Relaxed structures from a DFT study of Mn at the coincidence interface of Ir(111) with β-Si3N4(0001)

They can include metastable forms and reference structures, such as a clean host or a free molecule. Learned potentials proposed many of the starting structures, and made any amorphous part.

A slab (Ir124MnN96Si72, net moment 3.1 μB), relaxed in r2SCAN with the first 67 atoms held:
293
Lattice="13.5935 0 0 -6.7967 11.7723 0 0 0 34.08" pbc="T T F"
N 4.512 0.007 15.265
N 11.263 1.143 15.309
N 2.021 1.412 15.267
N 6.974 1.462 15.267
Si 5.238 1.579 15.294
N 4.63 4.959 15.343
N 0.153 5.286 15.309
N 8.916 5.365 15.309
N -2.256 8.92 15.267
N 1.944 9.202 15.343
N 6.962 9.406 15.343
Si -1.286 10.365 15.294
Si -4.009 11.622 15.294
Si -1.24 2.526 15.41
Si 9.57 3.73 15.41
Si -1.59 5.539 15.41
Si 5.612 6.444 15.424
Si 2.74 7.608 15.424
Si 5.184 9.514 15.424
N 11.308 3.931 15.517
N 4.512 7.856 15.495
Si 10.638 0.276 16.682
Si 7.883 1.437 16.733
Si 1.588 2.211 16.733
N 4.718 2.366 16.71
N 2.419 3.825 16.675
Si 4.221 4.007 16.731
Si 1.216 5.178 16.682
Si 8.479 6.34 16.682
N 6.784 6.451 16.665
N 2.16 6.59 16.665
N -4.545 8.058 16.675
Si -2.731 8.146 16.733
Si 7.99 9.528 16.731
Si 1.325 10.032 16.731
N -0.345 10.422 16.71
N 4.593 10.525 16.665
N -4.431 10.778 16.71
N 2.068 11.683 16.675
N -0.155 2.509 16.801
N 9.012 2.798 16.801
N -2.118 6.487 16.801
Ir 4.514 1.592 18.641
Ir 10.074 1.666 18.585
Ir 0.295 3.995 18.585
Ir 9.963 6.134 18.585
Ir -3.658 10.989 18.641
Ir -0.913 10.986 18.641
Ir -0.835 1.588 18.661
Ir 8.554 3.848 18.661
Ir 7.115 6.255 18.73
Ir -0.98 6.359 18.661
Ir 1.825 6.401 18.73
Ir 4.596 10.91 18.73
Ir 11.308 3.931 18.84
Ir 3.032 3.961 18.783
Ir 5.827 3.951 18.783
Ir 8.624 8.521 18.783
Ir 0.473 8.669 18.783
Ir 7.236 10.947 18.783
Ir 1.879 11.084 18.783
Ir 1.815 1.53 18.889
Ir 7.179 1.582 18.889
Ir 4.49 6.31 18.857
Ir 3.184 8.647 18.857
Ir 5.862 8.61 18.857
Ir -2.255 8.682 18.889
N 4.512 0.007 6.501
N 11.309 3.932 6.519
N 4.512 7.856 6.519
N 11.291 1.085 6.721
N 2.058 1.45 6.713
N 6.988 1.412 6.713
N 4.492 5.014 6.718
N 0.189 5.34 6.721
N 8.853 5.37 6.721
N -2.307 8.933 6.713
N 2.061 9.293 6.718
N 6.983 9.259 6.718
Si 2.811 0.054 6.941
Si 5.403 1.458 6.941
Si -1.474 10.283 6.941
Si 12.12 2.436 6.957
Si 9.608 3.977 6.957
Si -1.395 5.381 6.957
Si 5.325 6.362 6.956
Si 2.812 7.899 6.957
Si 5.399 9.306 6.957
N 9.045 0.006 8.084
Si 10.8 0.193 8.062
Si 8.006 1.433 8.055
Si 1.531 2.321 8.055
N 4.71 2.466 8.139
N 2.246 3.934 8.084
Si 4.002 4.121 8.058
Si 1.207 5.36 8.062
Si 8.326 6.241 8.062
N 9.041 7.855 8.084
Si -2.798 8.041 8.055
Si 8.001 9.281 8.058
Si 1.533 10.165 8.058
N -0.255 10.379 8.139
N -4.513 10.722 8.139
N -0.256 2.537 8.156
N 9.087 2.872 8.156
N -2.091 6.386 8.156
N 6.541 6.458 8.157
N 2.288 6.797 8.157
N 4.707 10.311 8.157
N 4.512 0.007 9.528
N 11.335 1.014 9.581
N 1.974 1.448 9.571
N 7.028 1.485 9.571
Si 5.262 1.638 9.603
Si -1.248 2.469 9.624
Si 9.524 3.765 9.624
N 11.309 3.932 9.559
N 4.534 4.943 9.578
N 0.229 5.412 9.581
N 8.77 5.368 9.581
Si -1.536 5.561 9.624
Si 5.549 6.394 9.624
Si 2.728 7.689 9.624
N 4.512 7.856 9.558
N -2.263 8.861 9.571
N 1.979 9.293 9.578
N 7.023 9.331 9.578
Si 5.26 9.484 9.624
Si -1.248 10.315 9.603
Si -4.072 11.614 9.602
N 9.046 0.005 11.026
Si 10.808 0.187 11.015
Si 8.009 1.441 11.005
Si 1.522 2.319 11.005
N -0.251 2.49 11.048
N 4.749 2.501 11.02
N 9.043 2.891 11.048
N 2.247 3.935 11.026
Si 4.01 4.12 11.015
Si 1.208 5.37 11.015
Si 8.316 6.237 11.015
N -2.053 6.414 11.048
N 6.546 6.411 11.046
N 2.244 6.816 11.046
N 9.04 7.854 11.026
Si -2.792 8.035 11.005
Si 7.998 9.288 11.015
Si 1.528 10.158 11.015
N -0.244 10.328 11.02
N 4.746 10.34 11.046
N -4.563 10.738 11.02
N 4.512 0.007 12.428
N 2 1.444 12.444
N 7.012 1.465 12.444
N -2.273 8.886 12.444
N 11.325 1.044 12.458
Si 5.238 1.629 12.451
Si -1.246 2.493 12.494
Si 9.543 3.751 12.494
N 11.309 3.932 12.507
N 4.529 4.974 12.465
N 0.208 5.39 12.458
N 8.8 5.361 12.458
Si -1.558 5.551 12.494
Si 5.557 6.423 12.495
Si 2.749 7.667 12.495
N 4.512 7.856 12.5
N 2.008 9.281 12.465
N 6.999 9.311 12.464
Si 5.23 9.477 12.495
Si -1.244 10.34 12.451
Si -4.052 11.598 12.451
Si 10.815 0.194 13.895
Si 8.011 1.446 13.879
Si 1.517 2.318 13.879
N -0.255 2.485 13.935
N 4.743 2.499 13.878
N 9.041 2.897 13.935
N 2.251 3.941 13.936
Si 4.031 4.121 13.905
Si 1.199 5.372 13.895
Si 8.319 6.228 13.895
N -2.047 6.413 13.935
N 6.559 6.425 13.922
N 2.25 6.797 13.922
N 9.033 7.855 13.936
Si -2.789 8.03 13.879
Si 7.987 9.307 13.905
Si 1.518 10.139 13.905
N -0.243 10.334 13.878
N 4.727 10.344 13.921
N -4.558 10.734 13.878
N 2.252 11.771 13.936
Ir 11.316 0.819 20.841
Ir 0.402 5.485 20.844
Ir 8.612 5.475 20.841
Ir 3.199 0.765 20.949
Ir 0.423 0.785 20.994
Ir 5.827 0.759 20.951
Ir 8.602 0.817 21.021
Ir -0.93 3.136 21.004
Ir 1.762 3.137 21.019
Ir 4.485 3.135 20.953
Ir 9.949 3.147 21.002
Ir 7.238 3.158 21.002
Ir -2.28 5.495 21.002
Ir 3.114 5.493 20.969
Ir 5.865 5.468 20.983
Ir -3.626 7.82 21.018
Ir -0.918 7.837 20.994
Ir 4.515 7.848 21.019
Ir 7.251 7.817 20.976
Ir 1.771 7.87 20.98
Ir -4.988 10.184 20.952
Ir 0.444 10.233 20.953
Ir 3.174 10.238 20.978
Ir 5.901 10.215 20.985
Ir -2.29 10.251 20.959
Ir 4.512 0.006 23.217
Ir 7.229 0.009 23.176
Ir 9.955 0.001 23.188
Ir 0.422 2.35 23.202
Ir 3.149 2.353 23.18
Ir 5.867 2.361 23.196
Ir 8.592 2.371 23.204
Ir 11.302 2.352 23.187
Ir -0.918 4.71 23.183
Ir 1.794 4.723 23.187
Ir 4.503 4.708 23.186
Ir 7.223 4.72 23.19
Ir 9.945 4.721 23.185
Ir -2.277 7.061 23.203
Ir 0.448 7.07 23.194
Ir 3.145 7.077 23.191
Ir 5.87 7.054 23.199
Ir 8.58 7.062 23.196
Ir -3.633 9.423 23.166
Ir -0.92 9.419 23.196
Ir 1.793 9.434 23.185
Ir 4.519 9.431 23.186
Ir 7.243 9.411 23.193
Ir -5.008 11.768 23.196
Ir 5.867 11.759 23.195
Ir 1.79 1.567 25.408
Ir 4.506 1.571 25.388
Ir 7.226 1.581 25.411
Ir 9.949 1.579 25.389
Ir 12.664 1.569 25.399
Ir 0.427 3.928 25.39
Ir 3.143 3.928 25.39
Ir 5.875 3.93 25.396
Ir 8.583 3.932 25.399
Ir 11.307 3.929 25.399
Ir -0.923 6.28 25.398
Ir 1.789 6.282 25.399
Ir 4.522 6.291 25.412
Ir 7.234 6.297 25.429
Ir 9.94 6.284 25.404
Ir -2.282 8.64 25.407
Ir 0.435 8.638 25.394
Ir 3.153 8.643 25.396
Ir 5.885 8.628 25.422
Ir 8.583 8.62 25.413
Ir -3.637 10.981 25.384
Ir -0.927 10.997 25.389
Ir 1.797 11.001 25.393
Ir 4.509 10.995 25.398
Ir 7.229 10.976 25.414
Ir 0.435 0.781 27.582
Ir 3.16 0.79 27.573
Ir 5.872 0.782 27.574
Ir 8.586 0.79 27.571
Ir 11.297 0.791 27.573
Ir -0.924 3.147 27.571
Ir 1.781 3.139 27.568
Ir 4.508 3.137 27.558
Ir 9.958 3.138 27.575
Ir 7.227 3.151 27.575
Ir -2.287 5.49 27.579
Ir 0.438 5.489 27.571
Ir 3.15 5.497 27.571
Ir 5.843 5.477 27.57
Ir 8.617 5.483 27.571
Ir -3.608 7.838 27.569
Ir 4.483 7.839 27.571
Ir -0.914 7.854 27.576
Ir 1.777 7.851 27.575
Ir -5.001 10.227 27.555
Ir -2.292 10.204 27.573
Ir 0.437 10.206 27.556
Ir 3.159 10.204 27.564
Ir 5.868 10.231 27.566
Mn 7.233 7.848 27.778

A slab (Ir125MnN96Si72, net moment 3 μB), relaxed in r2SCAN with the first 67 atoms held:
294
Lattice="13.5935 0 0 -6.7967 11.7723 0 0 0 34.08" pbc="T T F"
N 4.512 0.007 15.265
N 11.263 1.143 15.309
N 2.021 1.412 15.267
N 6.974 1.462 15.267
Si 5.238 1.579 15.294
N 4.63 4.959 15.343
N 0.153 5.286 15.309
N 8.916 5.365 15.309
N -2.256 8.92 15.267
N 1.944 9.202 15.343
N 6.962 9.406 15.343
Si -1.286 10.365 15.294
Si -4.009 11.622 15.294
Si -1.24 2.526 15.41
Si 9.57 3.73 15.41
Si -1.59 5.539 15.41
Si 5.612 6.444 15.424
Si 2.74 7.608 15.424
Si 5.184 9.514 15.424
N 11.308 3.931 15.517
N 4.512 7.856 15.495
Si 10.638 0.276 16.682
Si 7.883 1.437 16.733
Si 1.588 2.211 16.733
N 4.718 2.366 16.71
N 2.419 3.825 16.675
Si 4.221 4.007 16.731
Si 1.216 5.178 16.682
Si 8.479 6.34 16.682
N 6.784 6.451 16.665
N 2.16 6.59 16.665
N -4.545 8.058 16.675
Si -2.731 8.146 16.733
Si 7.99 9.528 16.731
Si 1.325 10.032 16.731
N -0.345 10.422 16.71
N 4.593 10.525 16.665
N -4.431 10.778 16.71
N 2.068 11.683 16.675
N -0.155 2.509 16.801
N 9.012 2.798 16.801
N -2.118 6.487 16.801
Ir 4.514 1.592 18.641
Ir 10.074 1.666 18.585
Ir 0.295 3.995 18.585
Ir 9.963 6.134 18.585
Ir -3.658 10.989 18.641
Ir -0.913 10.986 18.641
Ir -0.835 1.588 18.661
Ir 8.554 3.848 18.661
Ir 7.115 6.255 18.73
Ir -0.98 6.359 18.661
Ir 1.825 6.401 18.73
Ir 4.596 10.91 18.73
Ir 11.308 3.931 18.84
Ir 3.032 3.961 18.783
Ir 5.827 3.951 18.783
Ir 8.624 8.521 18.783
Ir 0.473 8.669 18.783
Ir 7.236 10.947 18.783
Ir 1.879 11.084 18.783
Ir 1.815 1.53 18.889
Ir 7.179 1.582 18.889
Ir 4.49 6.31 18.857
Ir 3.184 8.647 18.857
Ir 5.862 8.61 18.857
Ir -2.255 8.682 18.889
Mn 0.077 0.172 6.412
N 4.5 0.022 6.511
N 11.31 3.873 6.532
N 4.542 7.853 6.533
N 6.984 1.433 6.719
Si -1.211 2.403 6.73
N 4.495 4.999 6.709
N 0.17 5.333 6.722
N 8.842 5.334 6.727
N -2.302 8.948 6.707
N 2.101 9.294 6.71
Si -4.1 11.609 6.705
N 11.663 0.866 6.777
N 1.799 1.263 6.783
N 6.925 9.645 6.752
Si -1.484 10.31 6.934
Si 5.396 1.432 6.956
Si 9.639 3.961 6.973
Si -1.419 5.333 6.957
Si 5.327 6.34 6.961
Si 2.819 7.885 6.96
Si 5.345 9.323 7.015
N 9.068 0.019 8.044
N 9.007 7.864 8.029
Si -2.805 8.046 8.032
Si 1.543 10.17 8.044
Si 10.826 0.18 8.096
Si 8.007 1.438 8.052
Si 1.512 2.314 8.099
N 4.683 2.448 8.136
N 2.254 3.915 8.056
Si 4.004 4.105 8.055
Si 1.195 5.341 8.052
Si 8.33 6.23 8.053
N -2.111 6.378 8.141
N 6.54 6.493 8.147
Si 8.01 9.325 8.083
N -0.243 10.379 8.125
N -0.241 2.569 8.203
N 9.121 2.843 8.16
N 2.29 6.783 8.151
N 4.636 10.268 8.229
N -4.487 10.692 8.176
N -2.264 11.769 9.535
N 11.332 1.025 9.585
N 2.002 1.444 9.582
N 7.031 1.488 9.567
Si 5.259 1.627 9.603
Si -1.247 2.491 9.608
Si 9.533 3.762 9.626
N 11.304 3.947 9.572
N 4.542 4.934 9.57
N 0.228 5.416 9.576
N 8.762 5.364 9.575
Si -1.542 5.568 9.618
Si 5.545 6.389 9.628
Si 2.715 7.682 9.624
N 4.502 7.838 9.574
N -2.262 8.852 9.558
N 1.975 9.291 9.57
N 7.004 9.322 9.581
Si -1.239 10.306 9.592
Si -4.048 11.605 9.582
Si 5.238 9.461 9.67
N 9.044 0.004 11.015
Si 10.805 0.195 11.021
Si 8.007 1.443 11.003
Si 1.52 2.313 11.008
N 4.752 2.498 11.018
N 9.043 2.891 11.049
N 2.247 3.934 11.017
Si 4.01 4.114 11.013
Si 1.204 5.367 11.013
Si 8.316 6.236 11.011
N -2.052 6.418 11.046
N 6.546 6.409 11.044
N 2.238 6.815 11.047
N 9.038 7.854 11.01
Si -2.789 8.036 10.998
Si 8.002 9.294 11.017
Si 1.526 10.155 11.012
N -0.242 10.317 11.016
N -4.56 10.74 11.018
N -0.253 2.489 11.05
N 4.739 10.341 11.069
N 4.513 0.007 12.429
N 2 1.443 12.448
N 7.012 1.463 12.443
N -2.275 8.886 12.44
Si -1.244 10.339 12.447
Si -4.053 11.597 12.448
N 11.322 1.046 12.462
Si 5.238 1.627 12.451
Si -1.244 2.494 12.492
Si 9.544 3.751 12.494
N 11.308 3.932 12.511
N 4.529 4.973 12.461
N 0.207 5.388 12.457
N 8.8 5.362 12.455
Si -1.559 5.551 12.491
Si 5.556 6.421 12.496
Si 2.748 7.666 12.495
N 4.513 7.855 12.503
N 2.009 9.281 12.462
N 7 9.311 12.466
Si 5.231 9.476 12.51
Si 10.813 0.196 13.897
Si 8.01 1.446 13.878
Si 1.516 2.318 13.88
N -0.256 2.484 13.937
N 4.745 2.499 13.878
N 9.04 2.898 13.935
N 2.251 3.941 13.934
Si 4.031 4.12 13.904
Si 1.198 5.372 13.894
Si 8.32 6.228 13.894
N -2.046 6.413 13.934
N 6.56 6.424 13.921
N 2.249 6.797 13.921
N 9.033 7.855 13.932
Si -2.787 8.031 13.876
Si 7.989 9.308 13.906
Si 1.517 10.138 13.904
N -0.244 10.332 13.876
N 4.726 10.345 13.928
N -4.558 10.734 13.879
N 2.251 11.77 13.934
Ir 11.317 0.819 20.843
Ir 0.403 5.488 20.844
Ir 8.612 5.475 20.844
Ir 0.423 0.786 20.996
Ir 3.198 0.764 20.951
Ir 5.829 0.762 20.952
Ir 8.602 0.817 21.022
Ir -0.931 3.137 21.004
Ir 1.762 3.138 21.019
Ir 4.486 3.136 20.956
Ir 9.948 3.147 21.004
Ir 7.238 3.155 20.995
Ir -2.279 5.496 21.004
Ir 3.112 5.493 20.971
Ir 5.866 5.467 20.984
Ir -3.623 7.824 21.019
Ir -0.919 7.839 20.997
Ir 7.252 7.818 20.971
Ir 1.772 7.871 20.983
Ir 4.512 7.851 21.02
Ir -4.985 10.185 20.954
Ir 0.443 10.232 20.955
Ir 3.171 10.242 20.972
Ir 5.899 10.217 20.985
Ir -2.286 10.257 20.953
Ir 1.791 -0.001 23.196
Ir 4.513 0.003 23.216
Ir 7.23 0.009 23.179
Ir 9.955 -0.001 23.189
Ir 0.423 2.351 23.202
Ir 3.149 2.354 23.18
Ir 5.869 2.363 23.197
Ir 8.591 2.372 23.204
Ir 11.303 2.352 23.187
Ir -0.918 4.71 23.184
Ir 1.793 4.722 23.189
Ir 4.499 4.707 23.186
Ir 7.221 4.724 23.196
Ir 9.948 4.72 23.185
Ir -2.273 7.059 23.203
Ir 0.449 7.069 23.196
Ir 3.142 7.075 23.193
Ir 5.87 7.054 23.193
Ir 8.582 7.062 23.19
Ir -3.638 9.418 23.178
Ir -0.92 9.421 23.196
Ir 1.795 9.436 23.186
Ir 4.526 9.426 23.194
Ir 7.243 9.414 23.186
Ir 5.867 11.762 23.195
Ir 1.791 1.57 25.412
Ir 4.506 1.572 25.39
Ir 7.227 1.578 25.413
Ir 9.952 1.58 25.392
Ir 12.665 1.572 25.403
Ir 0.427 3.929 25.391
Ir 3.143 3.927 25.394
Ir 5.871 3.93 25.4
Ir 8.589 3.933 25.403
Ir 11.309 3.928 25.403
Ir -0.921 6.281 25.403
Ir 1.788 6.282 25.404
Ir 4.51 6.282 25.403
Ir 7.235 6.279 25.404
Ir 9.953 6.277 25.393
Ir -2.279 8.638 25.413
Ir 0.435 8.637 25.401
Ir 3.154 8.639 25.401
Ir 5.874 8.636 25.402
Ir 8.597 8.629 25.395
Ir -3.639 10.988 25.39
Ir -0.924 10.999 25.39
Ir 1.797 11.002 25.395
Ir 4.514 10.998 25.404
Ir 7.23 10.991 25.4
Ir 0.436 0.785 27.582
Ir 3.156 0.786 27.575
Ir 5.87 0.786 27.576
Ir 8.59 0.795 27.574
Ir 11.305 0.787 27.575
Ir -0.929 3.146 27.576
Ir 1.787 3.139 27.573
Ir 4.513 3.146 27.56
Ir 7.228 3.143 27.579
Ir 9.953 3.146 27.577
Ir -2.284 5.491 27.577
Ir 0.438 5.495 27.576
Ir 3.149 5.498 27.569
Ir 5.871 5.494 27.576
Ir 8.591 5.501 27.576
Ir -3.638 7.85 27.573
Ir 7.231 7.848 27.569
Ir -0.926 7.855 27.579
Ir 1.79 7.852 27.575
Ir 4.512 7.852 27.576
Ir -5.006 10.206 27.56
Ir -2.285 10.209 27.577
Ir 0.437 10.205 27.559
Ir 3.155 10.209 27.569
Ir 5.876 10.21 27.575

A slab (Ir125MnN96Si72, net moment 3 μB), relaxed in r2SCAN with the first 67 atoms held:
294
Lattice="13.5935 0 0 -6.7967 11.7723 0 0 0 34.08" pbc="T T F"
N 4.512 0.007 15.265
N 11.263 1.143 15.309
N 2.021 1.412 15.267
N 6.974 1.462 15.267
Si 5.238 1.579 15.294
N 4.63 4.959 15.343
N 0.153 5.286 15.309
N 8.916 5.365 15.309
N -2.256 8.92 15.267
N 1.944 9.202 15.343
N 6.962 9.406 15.343
Si -1.286 10.365 15.294
Si -4.009 11.622 15.294
Si -1.24 2.526 15.41
Si 9.57 3.73 15.41
Si -1.59 5.539 15.41
Si 5.612 6.444 15.424
Si 2.74 7.608 15.424
Si 5.184 9.514 15.424
N 11.308 3.931 15.517
N 4.512 7.856 15.495
Si 10.638 0.276 16.682
Si 7.883 1.437 16.733
Si 1.588 2.211 16.733
N 4.718 2.366 16.71
N 2.419 3.825 16.675
Si 4.221 4.007 16.731
Si 1.216 5.178 16.682
Si 8.479 6.34 16.682
N 6.784 6.451 16.665
N 2.16 6.59 16.665
N -4.545 8.058 16.675
Si -2.731 8.146 16.733
Si 7.99 9.528 16.731
Si 1.325 10.032 16.731
N -0.345 10.422 16.71
N 4.593 10.525 16.665
N -4.431 10.778 16.71
N 2.068 11.683 16.675
N -0.155 2.509 16.801
N 9.012 2.798 16.801
N -2.118 6.487 16.801
Ir 4.514 1.592 18.641
Ir 10.074 1.666 18.585
Ir 0.295 3.995 18.585
Ir 9.963 6.134 18.585
Ir -3.658 10.989 18.641
Ir -0.913 10.986 18.641
Ir -0.835 1.588 18.661
Ir 8.554 3.848 18.661
Ir 7.115 6.255 18.73
Ir -0.98 6.359 18.661
Ir 1.825 6.401 18.73
Ir 4.596 10.91 18.73
Ir 11.308 3.931 18.84
Ir 3.032 3.961 18.783
Ir 5.827 3.951 18.783
Ir 8.624 8.521 18.783
Ir 0.473 8.669 18.783
Ir 7.236 10.947 18.783
Ir 1.879 11.084 18.783
Ir 1.815 1.53 18.889
Ir 7.179 1.582 18.889
Ir 4.49 6.31 18.857
Ir 3.184 8.647 18.857
Ir 5.862 8.61 18.857
Ir -2.255 8.682 18.889
Mn 6.868 11.614 6.412
N 4.461 0.036 6.513
N 11.292 3.907 6.532
N 4.532 7.86 6.529
N 6.963 1.44 6.718
N 4.513 5.007 6.723
N 0.17 5.306 6.713
N 8.838 5.375 6.712
N -2.305 8.954 6.714
N 2.072 9.282 6.712
Si 5.267 9.513 6.72
Si -4.148 11.616 6.712
N 11.652 0.944 6.756
N 1.679 1.236 6.768
N 6.95 9.578 6.787
Si 2.842 7.894 6.949
Si -1.505 10.328 6.942
Si 5.374 1.44 6.956
Si 12.16 2.475 7.015
Si 9.588 3.986 6.961
Si -1.41 5.383 6.961
Si 5.307 6.38 6.971
N 9.07 0.032 8.029
Si 7.995 1.435 8.045
N 2.245 3.907 8.043
Si 1.206 5.349 8.048
Si -2.809 8.062 8.045
Si 1.541 10.169 8.035
Si 10.832 0.164 8.088
Si 1.504 2.304 8.088
N 4.667 2.45 8.142
N 9.117 2.856 8.146
Si 4.006 4.118 8.055
Si 8.311 6.247 8.06
N -2.104 6.391 8.15
N 2.282 6.787 8.143
N 9.021 7.858 8.056
Si 8.005 9.301 8.102
N -0.252 10.4 8.124
N -0.258 2.62 8.227
N 6.539 6.49 8.155
N 4.669 10.304 8.194
N -4.492 10.692 8.185
N 4.529 0.003 9.541
N 11.336 1.036 9.584
N 1.984 1.444 9.575
N 7.03 1.494 9.564
Si 5.254 1.632 9.604
Si 9.521 3.77 9.628
N 11.299 3.949 9.574
N 4.536 4.94 9.574
N 0.229 5.417 9.572
N 8.758 5.366 9.573
Si -1.535 5.575 9.624
Si 5.54 6.402 9.624
Si 2.716 7.686 9.614
N 4.493 7.843 9.564
N -2.26 8.86 9.566
N 1.97 9.296 9.565
N 7.006 9.31 9.589
Si 5.241 9.469 9.603
Si -1.238 10.315 9.596
Si -4.052 11.602 9.586
Si -1.258 2.499 9.669
N 9.047 0.006 11.01
Si 10.811 0.181 11.017
Si 8.008 1.441 11.001
Si 1.531 2.317 11.01
N 4.749 2.501 11.02
N 9.042 2.892 11.046
N 2.247 3.937 11.015
Si 4.012 4.12 11.013
Si 1.207 5.374 11.011
Si 8.311 6.24 11.012
N -2.052 6.42 11.048
N 6.543 6.41 11.045
N 2.234 6.82 11.043
N 9.038 7.855 11.017
Si -2.793 8.04 11.003
Si 7.994 9.293 11.018
Si 1.528 10.156 11.008
N -0.241 10.324 11.018
N 4.747 10.337 11.044
N -4.562 10.741 11.022
N -0.246 2.495 11.071
N 4.513 0.007 12.431
N 2.004 1.445 12.448
N 7.013 1.464 12.441
N -2.273 8.888 12.443
Si -1.243 10.341 12.448
Si -4.052 11.595 12.45
N 11.324 1.043 12.459
Si 5.238 1.628 12.451
Si -1.247 2.491 12.509
Si 9.542 3.753 12.495
N 11.308 3.931 12.51
N 4.528 4.974 12.463
N 0.207 5.388 12.456
N 8.799 5.362 12.454
Si -1.558 5.552 12.494
Si 5.555 6.425 12.495
Si 2.749 7.668 12.491
N 4.511 7.856 12.501
N 2.009 9.283 12.46
N 6.999 9.311 12.468
Si 5.229 9.478 12.492
Si 10.814 0.192 13.896
Si 8.011 1.445 13.878
Si 1.519 2.319 13.88
N -0.253 2.484 13.942
N 4.745 2.5 13.878
N 9.04 2.898 13.934
N 2.251 3.942 13.934
Si 4.032 4.121 13.904
Si 1.198 5.374 13.893
Si 8.319 6.229 13.894
N -2.046 6.413 13.934
N 6.559 6.424 13.921
N 2.249 6.799 13.919
N 9.033 7.855 13.934
Si -2.789 8.031 13.878
Si 7.987 9.308 13.906
Si 1.518 10.138 13.903
N -0.242 10.333 13.877
N 4.727 10.343 13.922
N -4.558 10.735 13.88
N 2.251 11.77 13.932
Ir 11.317 0.819 20.843
Ir 0.403 5.488 20.844
Ir 8.612 5.475 20.844
Ir 0.422 0.787 20.996
Ir 3.198 0.764 20.951
Ir 5.829 0.762 20.952
Ir 8.602 0.817 21.022
Ir -0.931 3.138 21.004
Ir 1.762 3.138 21.019
Ir 4.485 3.136 20.956
Ir 9.948 3.147 21.004
Ir 7.238 3.155 20.995
Ir -2.279 5.496 21.004
Ir 3.112 5.493 20.971
Ir 5.866 5.467 20.984
Ir -3.624 7.824 21.019
Ir -0.919 7.839 20.997
Ir 7.252 7.818 20.971
Ir 1.772 7.871 20.983
Ir 4.512 7.851 21.02
Ir -4.985 10.185 20.954
Ir 0.443 10.232 20.955
Ir 3.171 10.242 20.972
Ir 5.899 10.217 20.985
Ir -2.286 10.257 20.953
Ir 1.79 0 23.196
Ir 4.512 0.003 23.216
Ir 7.23 0.009 23.179
Ir 9.955 -0.001 23.189
Ir 0.422 2.351 23.202
Ir 3.149 2.354 23.18
Ir 5.869 2.363 23.197
Ir 8.591 2.372 23.204
Ir 11.303 2.352 23.187
Ir -0.918 4.71 23.184
Ir 1.793 4.722 23.189
Ir 4.499 4.707 23.186
Ir 7.221 4.724 23.196
Ir 9.948 4.72 23.185
Ir -2.273 7.059 23.204
Ir 0.449 7.069 23.196
Ir 3.142 7.075 23.193
Ir 5.87 7.054 23.193
Ir 8.582 7.062 23.19
Ir -3.638 9.418 23.178
Ir -0.92 9.421 23.196
Ir 1.795 9.436 23.186
Ir 4.526 9.426 23.194
Ir 7.243 9.414 23.186
Ir 5.867 11.762 23.195
Ir 1.791 1.57 25.412
Ir 4.506 1.572 25.39
Ir 7.227 1.578 25.413
Ir 9.952 1.58 25.392
Ir 12.665 1.572 25.403
Ir 0.427 3.929 25.391
Ir 3.143 3.927 25.394
Ir 5.871 3.931 25.4
Ir 8.589 3.933 25.403
Ir 11.309 3.928 25.403
Ir -0.921 6.281 25.403
Ir 1.788 6.282 25.404
Ir 4.51 6.282 25.403
Ir 7.235 6.279 25.404
Ir 9.953 6.277 25.393
Ir -2.28 8.638 25.413
Ir 0.435 8.637 25.401
Ir 3.154 8.639 25.401
Ir 5.874 8.636 25.402
Ir 8.597 8.629 25.395
Ir -3.639 10.988 25.39
Ir -0.924 10.999 25.39
Ir 1.797 11.002 25.395
Ir 4.514 10.998 25.404
Ir 7.23 10.991 25.4
Ir 0.436 0.785 27.582
Ir 3.156 0.786 27.575
Ir 5.869 0.786 27.576
Ir 8.59 0.795 27.574
Ir 11.304 0.787 27.575
Ir -0.929 3.146 27.576
Ir 1.787 3.139 27.573
Ir 4.513 3.146 27.56
Ir 7.228 3.144 27.579
Ir 9.953 3.146 27.577
Ir -2.284 5.492 27.577
Ir 0.438 5.495 27.576
Ir 3.149 5.498 27.569
Ir 5.871 5.494 27.576
Ir 8.591 5.501 27.576
Ir -3.638 7.85 27.573
Ir 7.231 7.848 27.569
Ir -0.926 7.855 27.579
Ir 1.79 7.852 27.575
Ir 4.512 7.852 27.576
Ir -5.007 10.206 27.56
Ir -2.285 10.209 27.578
Ir 0.437 10.205 27.56
Ir 3.155 10.209 27.569
Ir 5.876 10.21 27.575
